Relaxed crystal structures

ZrNi2Be3 (P6/mmm), relaxed in r2SCAN:
{"group": "P6/mmm", "cell": {"a": 4.599, "c": 3.667}, "sites": [["Zr", "1a", 0, 0, 0], ["Ni", "2c", "1/3", "2/3", 0], ["Be", "3g", 0.5, 0, 0.5]]}

ZrNi2Ga5 (I4/mmm), relaxed in r2SCAN:
{"group": "I4/mmm", "cell": {"a": 3.982, "c": 14.629}, "sites": [["Zr", "2a", 0, 0, 0], ["Ga", "2b", 0, 0, 0.5], ["Ni", "4e", 0, 0, 0.2371], ["Ga", "8g", 0, 0.5, 0.1472]]}

ZrNiBe4 (P-6m2), relaxed in PBEsol:
{"group": "P-6m2", "cell": {"a": 4.501, "c": 3.661}, "sites": [["Zr", "1a", 0, 0, 0], ["Ni", "1c", "1/3", "2/3", 0], ["Be", "1e", "2/3", "1/3", 0], ["Be", "3k", 0.4996, 0.5004, 0.5]]}

Zr2Ni3Pt3 (P-6m2), relaxed in r2SCAN:
{"group": "P-6m2", "cell": {"a": 5.551, "c": 4.433}, "sites": [["Zr", "1c", "1/3", "2/3", 0], ["Zr", "1f", "2/3", "1/3", 0.5], ["Ni", "3j", 0.8409, 0.1591, 0], ["Pt", "3k", 0.1608, 0.8392, 0.5]]}

ZrNiPt2 (P4/mmm), relaxed in PBEsol:
{"group": "P4/mmm", "cell": {"a": 3.922, "c": 3.886}, "sites": [["Zr", "1a", 0, 0, 0], ["Ni", "1c", 0.5, 0.5, 0], ["Pt", "2e", 0, 0.5, 0.5]]}

Zr2NiPt5 (P4/mmm), relaxed in r2SCAN:
{"group": "P4/mmm", "cell": {"a": 3.987, "c": 7.929}, "sites": [["Zr", "1a", 0, 0, 0], ["Zr", "1b", 0, 0, 0.5], ["Ni", "1c", 0.5, 0.5, 0], ["Pt", "1d", 0.5, 0.5, 0.5], ["Pt", "4i", 0, 0.5, 0.2428]]}

ZrNiPd2 (P4/mmm), relaxed in PBEsol:
{"group": "P4/mmm", "cell": {"a": 3.883, "c": 3.9}, "sites": [["Zr", "1a", 0, 0, 0], ["Ni", "1c", 0.5, 0.5, 0], ["Pd", "2e", 0, 0.5, 0.5]]}

ZrNi2Pt (Cmcm), relaxed in r2SCAN:
{"group": "Cmcm", "cell": {"a": 5.49, "b": 9.282, "c": 4.412}, "sites": [["Zr", "4c", 0, 0.3392, 0.25], ["Pt", "4c", 0, 0.8406, 0.25], ["Ni", "8g", 0.2389, 0.0788, 0.25]]}

NiTe2 (P-3m1), relaxed in PBEsol:
{"group": "P-3m1", "cell": {"a": 3.834, "c": 5.137}, "sites": [["Ni", "1a", 0, 0, 0], ["Te", "2d", "1/3", "2/3", 0.2515]]}

ZrNi2Si2 (I4/mmm), relaxed in PBEsol:
{"group": "I4/mmm", "cell": {"a": 3.732, "c": 9.628}, "sites": [["Zr", "2a", 0, 0, 0], ["Ni", "4d", 0, 0.5, 0.25], ["Si", "4e", 0, 0, 0.3797]]}
